Relaxed structures from a DFT study of these cases:
- a 2-atom Ag cluster on bare Si(100), with buckled dimers (p(2×2))
- a single Ag adatom on bare Si(100), with buckled dimers (p(2×2))
- a 3-atom Ag cluster on bare Si(100), with buckled dimers (p(2×2))
- a 4-atom Ag cluster on bare Si(100), with buckled dimers (p(2×2))
- a 5-atom Ag cluster on bare Si(100), with buckled dimers (p(2×2))
- a 6-atom Ag cluster on bare Si(100), with buckled dimers (p(2×2))

They can include metastable forms and reference structures, such as a clean host or a free molecule. Learned potentials proposed many of the starting structures, and made any amorphous part.

A slab (Ag3H16Si56, net moment 1 μB), relaxed in r2SCAN+rVV10 with the first 32 atoms held:
75
Lattice="10.8715 0 0 0 10.8715 0 0 0 27.7" pbc="T T F"
H 0.814 0.798 2.007
H 6.227 0.815 2
H 1.92 1.904 2.007
H 7.338 1.927 2
H 3.515 3.532 2.007
H 8.969 3.509 2
H 4.622 4.638 2.007
H 10.08 4.621 2
H 6.25 6.233 2.007
H 0.791 6.251 2
H 7.356 7.34 2.007
H 1.903 7.362 2
H 3.533 8.945 2
H 8.951 8.968 2.007
H 4.644 10.056 2
H 10.057 10.074 2.007
Si 0 0 2.928
Si 5.436 0 2.928
Si 2.718 2.718 2.928
Si 8.154 2.718 2.928
Si 0 5.436 2.928
Si 5.436 5.436 2.928
Si 2.718 8.154 2.928
Si 8.154 8.154 2.928
Si 4.077 1.359 4.287
Si 9.513 1.359 4.287
Si 1.359 4.077 4.287
Si 6.795 4.077 4.287
Si 4.077 6.795 4.287
Si 9.513 6.795 4.287
Si 1.359 9.513 4.287
Si 6.795 9.513 4.287
Si 8.138 0 5.645
Si 5.469 2.678 5.645
Si 10.845 2.75 5.639
Si 8.163 5.424 5.639
Si 2.701 5.458 5.641
Si 0.04 8.123 5.648
Si 5.387 8.204 5.639
Si 2.737 10.857 5.65
Si 1.354 1.372 6.919
Si 4.079 4.066 6.906
Si 6.777 6.828 6.891
Si 9.53 9.498 6.928
Si 6.778 1.303 7.083
Si 9.507 4.088 7.069
Si 1.409 6.816 7.096
Si 4.058 9.524 7.115
Si 2.763 2.689 8.246
Si 5.412 5.467 8.193
Si 8.158 8.134 8.238
Si 0.033 10.849 8.243
Si 8.155 2.669 8.416
Si 0.03 5.453 8.438
Si 2.725 8.191 8.57
Si 5.417 10.838 8.551
Si 6.656 4.059 9.566
Si 9.638 1.344 9.704
Si 1.367 3.958 9.69
Si 9.537 6.911 9.693
Si 3.959 1.401 9.816
Si 4.26 6.801 9.806
Si 6.824 9.336 9.792
Si 1.228 9.599 9.836
Si 3.393 4.767 10.478
Si 8.879 10.149 10.479
Si 7.757 5.78 10.709
Si 2.055 0.625 11.001
Si 4.99 3.141 11.03
Si 0.326 2.397 11.14
Si 6.023 7.596 11.213
Si 10.418 8.556 11.16
Ag 9.51 4.175 11.941
Ag 6.827 3.849 12.475
Ag 7.381 6.487 13.045

A slab (Ag3H16Si56, net moment 1 μB), relaxed in PBEsol with the first 32 atoms held:
75
Lattice="10.8715 0 0 0 10.8715 0 0 0 27.7" pbc="T T F"
H 0.814 0.798 2.007
H 6.227 0.815 2
H 1.92 1.904 2.007
H 7.338 1.927 2
H 3.515 3.532 2.007
H 8.969 3.509 2
H 4.622 4.638 2.007
H 10.08 4.621 2
H 6.25 6.233 2.007
H 0.791 6.251 2
H 7.356 7.34 2.007
H 1.903 7.362 2
H 3.533 8.945 2
H 8.951 8.968 2.007
H 4.644 10.056 2
H 10.057 10.074 2.007
Si 0 0 2.928
Si 5.436 0 2.928
Si 2.718 2.718 2.928
Si 8.154 2.718 2.928
Si 0 5.436 2.928
Si 5.436 5.436 2.928
Si 2.718 8.154 2.928
Si 8.154 8.154 2.928
Si 4.077 1.359 4.287
Si 9.513 1.359 4.287
Si 1.359 4.077 4.287
Si 6.795 4.077 4.287
Si 4.077 6.795 4.287
Si 9.513 6.795 4.287
Si 1.359 9.513 4.287
Si 6.795 9.513 4.287
Si 8.127 0.025 5.638
Si 5.472 2.683 5.643
Si 10.838 2.747 5.635
Si 8.16 5.42 5.645
Si 2.701 5.457 5.637
Si 0.035 8.134 5.643
Si 5.402 8.191 5.637
Si 2.744 10.841 5.641
Si 1.359 1.36 6.89
Si 4.091 4.072 6.9
Si 6.765 6.808 6.914
Si 9.515 9.526 6.906
Si 6.785 1.327 7.098
Si 9.482 4.06 7.072
Si 1.393 6.814 7.076
Si 4.094 9.529 7.099
Si 0.01 0.012 8.226
Si 2.762 2.673 8.19
Si 5.415 5.438 8.237
Si 8.171 8.146 8.208
Si 10.87 5.438 8.393
Si 8.111 2.692 8.491
Si 2.764 8.177 8.504
Si 5.444 10.858 8.554
Si 1.431 3.989 9.545
Si 9.452 6.841 9.635
Si 6.707 4.171 9.714
Si 1.286 9.599 9.706
Si 9.592 1.307 9.756
Si 3.99 1.445 9.797
Si 4.184 6.732 9.774
Si 6.865 9.347 9.809
Si 8.94 10.078 10.595
Si 2.099 0.597 10.904
Si 4.831 3.346 10.903
Si 3.04 5.019 10.942
Si 6.14 7.411 10.946
Si 0.431 2.387 10.979
Si 7.905 5.724 11.024
Si 10.589 8.4 11.006
Ag 9.594 4.171 11.924
Ag 1.278 6.708 11.92
Ag 1.361 4.084 12.592

A slab (Ag3H16Si56, net moment 1 μB), relaxed in rev-vdW-DF2 with the first 32 atoms held:
75
Lattice="10.8715 0 0 0 10.8715 0 0 0 27.7" pbc="T T F"
H 0.814 0.798 2.007
H 6.227 0.815 2
H 1.92 1.904 2.007
H 7.338 1.927 2
H 3.515 3.532 2.007
H 8.969 3.509 2
H 4.622 4.638 2.007
H 10.08 4.621 2
H 6.25 6.233 2.007
H 0.791 6.251 2
H 7.356 7.34 2.007
H 1.903 7.362 2
H 3.533 8.945 2
H 8.951 8.968 2.007
H 4.644 10.056 2
H 10.057 10.074 2.007
Si 0 0 2.928
Si 5.436 0 2.928
Si 2.718 2.718 2.928
Si 8.154 2.718 2.928
Si 0 5.436 2.928
Si 5.436 5.436 2.928
Si 2.718 8.154 2.928
Si 8.154 8.154 2.928
Si 4.077 1.359 4.287
Si 9.513 1.359 4.287
Si 1.359 4.077 4.287
Si 6.795 4.077 4.287
Si 4.077 6.795 4.287
Si 9.513 6.795 4.287
Si 1.359 9.513 4.287
Si 6.795 9.513 4.287
Si 10.841 2.746 5.648
Si 8.13 0.022 5.651
Si 5.47 2.685 5.656
Si 8.16 5.42 5.659
Si 2.702 5.455 5.651
Si 0.032 8.135 5.657
Si 5.404 8.188 5.65
Si 2.742 10.843 5.655
Si 1.36 1.362 6.919
Si 4.09 4.071 6.929
Si 6.766 6.807 6.942
Si 9.513 9.524 6.935
Si 6.789 1.33 7.12
Si 9.488 4.062 7.095
Si 1.389 6.809 7.099
Si 4.093 9.525 7.12
Si 2.755 2.681 8.233
Si 0.011 0.01 8.261
Si 5.416 5.437 8.274
Si 8.174 8.14 8.251
Si 0 5.436 8.438
Si 8.115 2.696 8.525
Si 2.76 8.173 8.537
Si 5.444 10.86 8.582
Si 1.431 3.991 9.614
Si 9.45 6.836 9.696
Si 9.598 1.312 9.805
Si 3.991 1.444 9.842
Si 6.709 4.17 9.762
Si 4.18 6.729 9.823
Si 1.29 9.602 9.753
Si 6.861 9.352 9.856
Si 8.92 10.102 10.691
Si 2.126 0.57 11
Si 4.857 3.321 10.991
Si 3.047 5.013 11.014
Si 6.109 7.44 11.044
Si 0.438 2.382 11.053
Si 7.892 5.728 11.089
Si 10.59 8.407 11.066
Ag 9.57 4.152 12.075
Ag 1.3 6.735 12.074
Ag 1.383 4.064 12.738

A slab (Ag3H16Si56, net moment 1 μB), relaxed in PBEsol with the first 32 atoms held:
75
Lattice="10.8715 0 0 0 10.8715 0 0 0 27.7" pbc="T T F"
H 0.814 0.798 2.007
H 6.227 0.815 2
H 1.92 1.904 2.007
H 7.338 1.927 2
H 3.515 3.532 2.007
H 8.969 3.509 2
H 4.622 4.638 2.007
H 10.08 4.621 2
H 6.25 6.233 2.007
H 0.791 6.251 2
H 7.356 7.34 2.007
H 1.903 7.362 2
H 3.533 8.945 2
H 8.951 8.968 2.007
H 4.644 10.056 2
H 10.057 10.074 2.007
Si 0 0 2.928
Si 5.436 0 2.928
Si 2.718 2.718 2.928
Si 8.154 2.718 2.928
Si 0 5.436 2.928
Si 5.436 5.436 2.928
Si 2.718 8.154 2.928
Si 8.154 8.154 2.928
Si 4.077 1.359 4.287
Si 9.513 1.359 4.287
Si 1.359 4.077 4.287
Si 6.795 4.077 4.287
Si 4.077 6.795 4.287
Si 9.513 6.795 4.287
Si 1.359 9.513 4.287
Si 6.795 9.513 4.287
Si 8.141 0.013 5.642
Si 5.482 2.671 5.637
Si 10.836 2.753 5.641
Si 8.163 5.423 5.642
Si 2.701 5.452 5.634
Si 0.039 8.114 5.637
Si 5.401 8.19 5.641
Si 2.732 10.863 5.642
Si 1.344 1.372 6.919
Si 4.093 4.062 6.882
Si 6.786 6.815 6.919
Si 9.531 9.495 6.904
Si 6.811 1.341 7.094
Si 9.492 4.087 7.078
Si 1.373 6.78 7.082
Si 4.067 9.534 7.079
Si 10.842 0.021 8.233
Si 2.729 2.736 8.226
Si 5.421 5.428 8.219
Si 8.133 8.188 8.239
Si 8.176 2.704 8.488
Si 0.008 5.423 8.469
Si 2.731 8.145 8.468
Si 5.449 10.849 8.492
Si 9.611 1.297 9.749
Si 4.072 1.477 9.715
Si 6.674 4.08 9.706
Si 4.235 6.821 9.748
Si 9.473 6.866 9.729
Si 1.286 9.552 9.727
Si 1.327 3.916 9.754
Si 6.852 9.411 9.758
Si 1.975 0.77 10.438
Si 7.383 6.173 10.436
Si 3.351 4.798 10.471
Si 10.195 8.83 10.762
Si 8.528 10.496 11.024
Si 4.97 3.186 11.085
Si 0.371 2.28 11.197
Si 5.868 7.771 11.197
Ag 7.792 0.488 13.119
Ag 5.856 2.42 13.157
Ag 6.936 1.54 15.382

A slab (Ag3H16Si56, net moment 1 μB), relaxed in rev-vdW-DF2 with the first 32 atoms held:
75
Lattice="10.8715 0 0 0 10.8715 0 0 0 27.7" pbc="T T F"
H 0.814 0.798 2.007
H 6.227 0.815 2
H 1.92 1.904 2.007
H 7.338 1.927 2
H 3.515 3.532 2.007
H 8.969 3.509 2
H 4.622 4.638 2.007
H 10.08 4.621 2
H 6.25 6.233 2.007
H 0.791 6.251 2
H 7.356 7.34 2.007
H 1.903 7.362 2
H 3.533 8.945 2
H 8.951 8.968 2.007
H 4.644 10.056 2
H 10.057 10.074 2.007
Si 0 0 2.928
Si 5.436 0 2.928
Si 2.718 2.718 2.928
Si 8.154 2.718 2.928
Si 0 5.436 2.928
Si 5.436 5.436 2.928
Si 2.718 8.154 2.928
Si 8.154 8.154 2.928
Si 4.077 1.359 4.287
Si 9.513 1.359 4.287
Si 1.359 4.077 4.287
Si 6.795 4.077 4.287
Si 4.077 6.795 4.287
Si 9.513 6.795 4.287
Si 1.359 9.513 4.287
Si 6.795 9.513 4.287
Si 2.704 5.45 5.649
Si 8.145 0.009 5.659
Si 5.482 2.671 5.651
Si 10.837 2.753 5.655
Si 8.162 5.423 5.656
Si 0.039 8.114 5.65
Si 5.401 8.19 5.654
Si 2.732 10.863 5.656
Si 1.341 1.368 6.943
Si 4.094 4.06 6.911
Si 6.788 6.818 6.942
Si 9.535 9.489 6.933
Si 6.812 1.339 7.12
Si 9.492 4.086 7.104
Si 1.374 6.78 7.107
Si 4.069 9.535 7.106
Si 10.842 0.019 8.273
Si 2.727 2.73 8.258
Si 5.424 5.431 8.252
Si 8.134 8.186 8.279
Si 8.18 2.699 8.529
Si -0.001 5.43 8.509
Si 2.724 8.155 8.508
Si 5.454 10.846 8.536
Si 9.61 1.284 9.807
Si 4.066 1.47 9.767
Si 1.327 3.923 9.796
Si 6.683 4.088 9.755
Si 4.23 6.824 9.792
Si 9.479 6.886 9.787
Si 6.866 9.414 9.817
Si 1.266 9.547 9.784
Si 1.989 0.747 10.556
Si 3.337 4.814 10.555
Si 7.407 6.16 10.554
Si 10.242 8.784 10.949
Si 4.972 3.188 11.13
Si 8.545 10.482 11.107
Si 0.368 2.292 11.261
Si 5.859 7.777 11.263
Ag 7.791 0.498 13.216
Ag 5.84 2.474 13.26
Ag 6.957 1.609 15.516

A slab (Ag4H16Si56), relaxed in r2SCAN+rVV10 with the first 32 atoms held:
76
Lattice="10.8715 0 0 0 10.8715 0 0 0 27.7" pbc="T T F"
H 0.814 0.798 2.007
H 6.227 0.815 2
H 1.92 1.904 2.007
H 7.338 1.927 2
H 3.515 3.532 2.007
H 8.969 3.509 2
H 4.622 4.638 2.007
H 10.08 4.621 2
H 6.25 6.233 2.007
H 0.791 6.251 2
H 7.356 7.34 2.007
H 1.903 7.362 2
H 3.533 8.945 2
H 8.951 8.968 2.007
H 4.644 10.056 2
H 10.057 10.074 2.007
Si 0 0 2.928
Si 5.436 0 2.928
Si 2.718 2.718 2.928
Si 8.154 2.718 2.928
Si 0 5.436 2.928
Si 5.436 5.436 2.928
Si 2.718 8.154 2.928
Si 8.154 8.154 2.928
Si 4.077 1.359 4.287
Si 9.513 1.359 4.287
Si 1.359 4.077 4.287
Si 6.795 4.077 4.287
Si 4.077 6.795 4.287
Si 9.513 6.795 4.287
Si 1.359 9.513 4.287
Si 6.795 9.513 4.287
Si 8.133 0.021 5.646
Si 5.461 2.693 5.646
Si 10.849 2.748 5.643
Si 8.18 5.418 5.643
Si 2.678 5.461 5.644
Si 0.03 8.109 5.643
Si 5.413 8.185 5.639
Si 2.745 10.853 5.639
Si 1.374 1.375 6.911
Si 4.057 4.08 6.901
Si 6.807 6.813 6.91
Si 9.519 9.489 6.901
Si 6.81 1.371 7.091
Si 9.531 4.099 7.086
Si 1.337 6.769 7.118
Si 4.059 9.498 7.079
Si 5.415 5.449 8.184
Si 0.013 10.851 8.184
Si 2.731 2.73 8.261
Si 8.166 8.167 8.261
Si 5.427 10.862 8.443
Si 8.19 2.754 8.473
Si 2.692 8.128 8.495
Si 10.859 5.423 8.578
Si 9.684 1.313 9.645
Si 6.749 4.248 9.644
Si 3.977 1.374 9.692
Si 4.211 6.778 9.748
Si 6.81 9.413 9.692
Si 1.342 9.646 9.748
Si 1.376 3.903 9.864
Si 9.338 6.812 9.863
Si 3.442 4.722 10.586
Si 10.157 8.879 10.586
Si 5.148 3.045 10.923
Si 8.48 10.585 10.924
Si 2.404 0.363 11.151
Si 0.54 2.087 11.167
Si 7.523 5.976 11.166
Si 5.8 7.84 11.15
Ag 6.572 1.138 11.998
Ag 4.215 9.65 11.984
Ag 9.27 1.795 12.406
Ag 7.231 3.836 12.409

A slab (Ag4H16Si56, net moment 2 μB), relaxed in r2SCAN+rVV10 with the first 32 atoms held:
76
Lattice="10.8715 0 0 0 10.8715 0 0 0 27.7" pbc="T T F"
H 0.814 0.798 2.007
H 6.227 0.815 2
H 1.92 1.904 2.007
H 7.338 1.927 2
H 3.515 3.532 2.007
H 8.969 3.509 2
H 4.622 4.638 2.007
H 10.08 4.621 2
H 6.25 6.233 2.007
H 0.791 6.251 2
H 7.356 7.34 2.007
H 1.903 7.362 2
H 3.533 8.945 2
H 8.951 8.968 2.007
H 4.644 10.056 2
H 10.057 10.074 2.007
Si 0 0 2.928
Si 5.436 0 2.928
Si 2.718 2.718 2.928
Si 8.154 2.718 2.928
Si 0 5.436 2.928
Si 5.436 5.436 2.928
Si 2.718 8.154 2.928
Si 8.154 8.154 2.928
Si 4.077 1.359 4.287
Si 9.513 1.359 4.287
Si 1.359 4.077 4.287
Si 6.795 4.077 4.287
Si 4.077 6.795 4.287
Si 9.513 6.795 4.287
Si 1.359 9.513 4.287
Si 6.795 9.513 4.287
Si 8.133 0.021 5.638
Si 5.461 2.692 5.637
Si 10.847 2.755 5.647
Si 8.187 5.416 5.648
Si 2.686 5.456 5.641
Si 0.025 8.117 5.642
Si 5.41 8.18 5.646
Si 2.74 10.85 5.647
Si 1.356 1.365 6.914
Si 4.058 4.062 6.904
Si 6.798 6.797 6.915
Si 9.501 9.489 6.904
Si 6.807 1.366 7.071
Si 9.544 4.111 7.107
Si 1.355 6.786 7.097
Si 4.062 9.5 7.094
Si 5.435 5.416 8.193
Si 10.853 10.868 8.193
Si 2.693 2.726 8.261
Si 8.162 8.13 8.264
Si 8.175 2.737 8.452
Si 2.7 8.133 8.512
Si 5.432 10.865 8.453
Si 0.035 5.47 8.566
Si 9.597 1.289 9.655
Si 4.109 1.484 9.727
Si 6.726 4.159 9.656
Si 6.923 9.546 9.733
Si 1.481 4.011 9.816
Si 4.118 6.65 9.756
Si 9.447 6.915 9.816
Si 1.215 9.548 9.755
Si 2.074 0.691 10.508
Si 6.133 7.508 10.513
Si 0.426 2.273 11.011
Si 3.419 4.754 10.986
Si 7.714 5.856 11.013
Si 10.19 8.852 10.989
Si 5.207 3.06 11.103
Si 8.5 10.647 11.108
Ag 7.024 1.602 12.241
Ag 9.718 2.249 12.852
Ag 7.739 4.289 12.863
Ag 7.874 2.432 14.78

A slab (Ag4H16Si56, net moment 2 μB), relaxed in r2SCAN+rVV10 with the first 32 atoms held:
76
Lattice="10.8715 0 0 0 10.8715 0 0 0 27.7" pbc="T T F"
H 0.814 0.798 2.007
H 6.227 0.815 2
H 1.92 1.904 2.007
H 7.338 1.927 2
H 3.515 3.532 2.007
H 8.969 3.509 2
H 4.622 4.638 2.007
H 10.08 4.621 2
H 6.25 6.233 2.007
H 0.791 6.251 2
H 7.356 7.34 2.007
H 1.903 7.362 2
H 3.533 8.945 2
H 8.951 8.968 2.007
H 4.644 10.056 2
H 10.057 10.074 2.007
Si 0 0 2.928
Si 5.436 0 2.928
Si 2.718 2.718 2.928
Si 8.154 2.718 2.928
Si 0 5.436 2.928
Si 5.436 5.436 2.928
Si 2.718 8.154 2.928
Si 8.154 8.154 2.928
Si 4.077 1.359 4.287
Si 9.513 1.359 4.287
Si 1.359 4.077 4.287
Si 6.795 4.077 4.287
Si 4.077 6.795 4.287
Si 9.513 6.795 4.287
Si 1.359 9.513 4.287
Si 6.795 9.513 4.287
Si 8.122 0.018 5.649
Si 5.462 2.68 5.646
Si 10.848 2.743 5.64
Si 8.176 5.415 5.636
Si 2.696 5.457 5.648
Si 0.026 8.128 5.647
Si 5.411 8.192 5.641
Si 2.749 10.852 5.642
Si 1.379 1.373 6.908
Si 4.081 4.069 6.913
Si 6.809 6.819 6.9
Si 9.512 9.509 6.919
Si 6.765 1.323 7.106
Si 9.501 4.07 7.072
Si 1.373 6.808 7.095
Si 4.08 9.522 7.097
Si 0.002 0.019 8.198
Si 5.454 5.443 8.186
Si 2.749 2.707 8.263
Si 8.148 8.171 8.266
Si 8.134 2.696 8.452
Si 0.001 5.444 8.455
Si 2.734 8.176 8.512
Si 5.403 10.837 8.566
Si 6.706 4.144 9.646
Si 9.584 1.276 9.661
Si 1.329 3.951 9.718
Si 4.224 6.76 9.745
Si 9.383 6.759 9.746
Si 3.957 1.42 9.821
Si 6.864 9.392 9.812
Si 1.315 9.654 9.761
Si 3.361 4.746 10.496
Si 10.172 8.799 10.529
Si 2.021 0.677 10.99
Si 5.002 3.168 11.008
Si 6.117 7.455 10.98
Si 8.588 10.455 11.018
Si 0.243 2.374 11.095
Si 7.795 5.653 11.11
Ag 9.341 3.828 12.244
Ag 8.466 1.166 12.85
Ag 6.644 3.372 12.791
Ag 8.418 3.022 14.768

A slab (Ag4H16Si56), relaxed in PBEsol with the first 32 atoms held:
76
Lattice="10.8715 0 0 0 10.8715 0 0 0 27.7" pbc="T T F"
H 0.814 0.798 2.007
H 6.227 0.815 2
H 1.92 1.904 2.007
H 7.338 1.927 2
H 3.515 3.532 2.007
H 8.969 3.509 2
H 4.622 4.638 2.007
H 10.08 4.621 2
H 6.25 6.233 2.007
H 0.791 6.251 2
H 7.356 7.34 2.007
H 1.903 7.362 2
H 3.533 8.945 2
H 8.951 8.968 2.007
H 4.644 10.056 2
H 10.057 10.074 2.007
Si 0 0 2.928
Si 5.436 0 2.928
Si 2.718 2.718 2.928
Si 8.154 2.718 2.928
Si 0 5.436 2.928
Si 5.436 5.436 2.928
Si 2.718 8.154 2.928
Si 8.154 8.154 2.928
Si 4.077 1.359 4.287
Si 9.513 1.359 4.287
Si 1.359 4.077 4.287
Si 6.795 4.077 4.287
Si 4.077 6.795 4.287
Si 9.513 6.795 4.287
Si 1.359 9.513 4.287
Si 6.795 9.513 4.287
Si 8.133 0.022 5.644
Si 5.462 2.693 5.644
Si 10.848 2.749 5.639
Si 8.181 5.418 5.639
Si 2.674 5.464 5.641
Si 0.032 8.106 5.641
Si 5.412 8.186 5.636
Si 2.746 10.852 5.634
Si 1.377 1.377 6.902
Si 4.056 4.082 6.894
Si 6.81 6.817 6.904
Si 9.52 9.488 6.895
Si 6.811 1.372 7.087
Si 9.534 4.102 7.077
Si 1.333 6.765 7.118
Si 4.054 9.495 7.071
Si 5.411 5.455 8.175
Si 0.019 10.847 8.174
Si 2.73 2.736 8.256
Si 8.173 8.167 8.261
Si 5.423 10.86 8.427
Si 8.194 2.76 8.46
Si 2.691 8.126 8.486
Si 10.856 5.418 8.576
Si 9.691 1.321 9.625
Si 6.754 4.254 9.627
Si 3.977 1.367 9.675
Si 4.213 6.785 9.739
Si 6.8 9.414 9.677
Si 1.345 9.646 9.738
Si 1.368 3.891 9.857
Si 9.327 6.801 9.861
Si 3.458 4.702 10.531
Si 10.136 8.89 10.534
Si 5.163 3.031 10.895
Si 8.467 10.6 10.891
Si 2.414 0.359 11.141
Si 5.794 7.853 11.146
Si 0.55 2.066 11.164
Si 7.5 5.983 11.165
Ag 6.568 1.132 11.943
Ag 4.243 9.685 11.934
Ag 9.255 1.794 12.332
Ag 7.236 3.815 12.332

A slab (Ag4H16Si56), relaxed in rev-vdW-DF2 with the first 32 atoms held:
76
Lattice="10.8715 0 0 0 10.8715 0 0 0 27.7" pbc="T T F"
H 0.814 0.798 2.007
H 6.227 0.815 2
H 1.92 1.904 2.007
H 7.338 1.927 2
H 3.515 3.532 2.007
H 8.969 3.509 2
H 4.622 4.638 2.007
H 10.08 4.621 2
H 6.25 6.233 2.007
H 0.791 6.251 2
H 7.356 7.34 2.007
H 1.903 7.362 2
H 3.533 8.945 2
H 8.951 8.968 2.007
H 4.644 10.056 2
H 10.057 10.074 2.007
Si 0 0 2.928
Si 5.436 0 2.928
Si 2.718 2.718 2.928
Si 8.154 2.718 2.928
Si 0 5.436 2.928
Si 5.436 5.436 2.928
Si 2.718 8.154 2.928
Si 8.154 8.154 2.928
Si 4.077 1.359 4.287
Si 9.513 1.359 4.287
Si 1.359 4.077 4.287
Si 6.795 4.077 4.287
Si 4.077 6.795 4.287
Si 9.513 6.795 4.287
Si 1.359 9.513 4.287
Si 6.795 9.513 4.287
Si 5.414 8.185 5.649
Si 2.746 10.853 5.648
Si 8.133 0.021 5.657
Si 5.46 2.695 5.657
Si 10.849 2.748 5.653
Si 8.18 5.418 5.653
Si 2.678 5.461 5.652
Si 0.029 8.11 5.653
Si 1.374 1.373 6.928
Si 4.053 4.081 6.923
Si 6.806 6.811 6.93
Si 9.518 9.487 6.922
Si 6.811 1.374 7.109
Si 9.533 4.1 7.103
Si 1.337 6.77 7.133
Si 4.062 9.501 7.096
Si 5.415 5.448 8.216
Si 0.009 10.853 8.214
Si 2.728 2.73 8.289
Si 8.165 8.167 8.292
Si 8.191 2.758 8.499
Si 2.695 8.129 8.516
Si 5.428 10.867 8.47
Si 10.863 5.425 8.602
Si 9.684 1.322 9.684
Si 3.986 1.384 9.728
Si 6.755 4.25 9.685
Si 6.812 9.421 9.728
Si 4.214 6.79 9.783
Si 1.355 9.653 9.78
Si 1.379 3.907 9.9
Si 9.342 6.81 9.9
Si 3.453 4.728 10.636
Si 10.159 8.892 10.618
Si 5.172 3.043 10.982
Si 8.474 10.611 10.978
Si 2.416 0.369 11.197
Si 0.54 2.082 11.21
Si 7.518 5.976 11.213
Si 5.796 7.858 11.201
Ag 6.613 1.178 12.109
Ag 4.21 9.657 12.087
Ag 9.329 1.834 12.561
Ag 7.282 3.884 12.553

A slab (Ag4H16Si56, net moment 2 μB), relaxed in PBEsol with the first 32 atoms held:
76
Lattice="10.8715 0 0 0 10.8715 0 0 0 27.7" pbc="T T F"
H 0.814 0.798 2.007
H 6.227 0.815 2
H 1.92 1.904 2.007
H 7.338 1.927 2
H 3.515 3.532 2.007
H 8.969 3.509 2
H 4.622 4.638 2.007
H 10.08 4.621 2
H 6.25 6.233 2.007
H 0.791 6.251 2
H 7.356 7.34 2.007
H 1.903 7.362 2
H 3.533 8.945 2
H 8.951 8.968 2.007
H 4.644 10.056 2
H 10.057 10.074 2.007
Si 0 0 2.928
Si 5.436 0 2.928
Si 2.718 2.718 2.928
Si 8.154 2.718 2.928
Si 0 5.436 2.928
Si 5.436 5.436 2.928
Si 2.718 8.154 2.928
Si 8.154 8.154 2.928
Si 4.077 1.359 4.287
Si 9.513 1.359 4.287
Si 1.359 4.077 4.287
Si 6.795 4.077 4.287
Si 4.077 6.795 4.287
Si 9.513 6.795 4.287
Si 1.359 9.513 4.287
Si 6.795 9.513 4.287
Si 8.134 0.019 5.633
Si 5.462 2.69 5.632
Si 10.848 2.756 5.644
Si 8.188 5.417 5.645
Si 2.685 5.456 5.636
Si 0.027 8.115 5.637
Si 5.411 8.18 5.645
Si 2.74 10.851 5.646
Si 1.354 1.364 6.914
Si 4.052 4.054 6.894
Si 6.798 6.796 6.914
Si 9.496 9.482 6.898
Si 6.811 1.367 7.059
Si 9.551 4.117 7.097
Si 1.357 6.787 7.087
Si 4.062 9.499 7.089
Si 5.421 5.416 8.177
Si 10.857 10.852 8.182
Si 2.695 2.722 8.262
Si 8.161 8.128 8.268
Si 8.18 2.739 8.43
Si 5.438 10.868 8.434
Si 2.701 8.13 8.498
Si 0.042 5.473 8.556
Si 9.614 1.306 9.627
Si 6.746 4.175 9.623
Si 4.131 1.49 9.711
Si 4.113 6.644 9.735
Si 1.214 9.54 9.736
Si 6.928 9.562 9.72
Si 1.489 4.024 9.809
Si 9.462 6.917 9.81
Si 2.079 0.7 10.441
Si 6.144 7.506 10.445
Si 0.459 2.273 10.989
Si 3.436 4.745 10.965
Si 7.717 5.88 10.993
Si 10.184 8.865 10.962
Si 5.225 3.08 11.069
Si 8.522 10.655 11.078
Ag 6.87 1.446 12.178
Ag 9.536 1.951 12.575
Ag 7.454 4.099 12.603
Ag 7.885 2.412 14.612

A slab (Ag4H16Si56), relaxed in rev-vdW-DF2 with the first 32 atoms held:
76
Lattice="10.8715 0 0 0 10.8715 0 0 0 27.7" pbc="T T F"
H 0.814 0.798 2.007
H 6.227 0.815 2
H 1.92 1.904 2.007
H 7.338 1.927 2
H 3.515 3.532 2.007
H 8.969 3.509 2
H 4.622 4.638 2.007
H 10.08 4.621 2
H 6.25 6.233 2.007
H 0.791 6.251 2
H 7.356 7.34 2.007
H 1.903 7.362 2
H 3.533 8.945 2
H 8.951 8.968 2.007
H 4.644 10.056 2
H 10.057 10.074 2.007
Si 0 0 2.928
Si 5.436 0 2.928
Si 2.718 2.718 2.928
Si 8.154 2.718 2.928
Si 0 5.436 2.928
Si 5.436 5.436 2.928
Si 2.718 8.154 2.928
Si 8.154 8.154 2.928
Si 4.077 1.359 4.287
Si 9.513 1.359 4.287
Si 1.359 4.077 4.287
Si 6.795 4.077 4.287
Si 4.077 6.795 4.287
Si 9.513 6.795 4.287
Si 1.359 9.513 4.287
Si 6.795 9.513 4.287
Si 8.137 0.016 5.65
Si 5.462 2.691 5.649
Si 10.851 2.752 5.658
Si 8.187 5.416 5.659
Si 2.688 5.454 5.651
Si 0.028 8.115 5.651
Si 5.413 8.177 5.657
Si 2.742 10.848 5.657
Si 1.361 1.36 6.938
Si 4.058 4.061 6.926
Si 6.799 6.796 6.94
Si 9.507 9.485 6.927
Si 6.809 1.363 7.088
Si 9.546 4.108 7.123
Si 1.358 6.784 7.113
Si 4.064 9.497 7.111
Si 5.435 5.415 8.228
Si 10.859 10.862 8.228
Si 2.697 2.722 8.295
Si 8.168 8.127 8.3
Si 8.177 2.733 8.475
Si 2.704 8.129 8.537
Si 5.436 10.86 8.478
Si 0.04 5.466 8.59
Si 9.598 1.286 9.689
Si 6.732 4.152 9.689
Si 4.12 1.482 9.764
Si 4.107 6.642 9.802
Si 1.22 9.536 9.799
Si 6.93 9.548 9.772
Si 1.483 4.013 9.856
Si 9.46 6.909 9.858
Si 2.088 0.68 10.57
Si 6.127 7.508 10.565
Si 0.415 2.274 11.053
Si 3.413 4.75 11.062
Si 7.724 5.839 11.055
Si 10.194 8.847 11.053
Si 5.231 3.048 11.156
Si 8.494 10.664 11.166
Ag 7.041 1.612 12.333
Ag 9.764 2.266 12.955
Ag 7.758 4.326 12.961
Ag 7.892 2.445 14.899
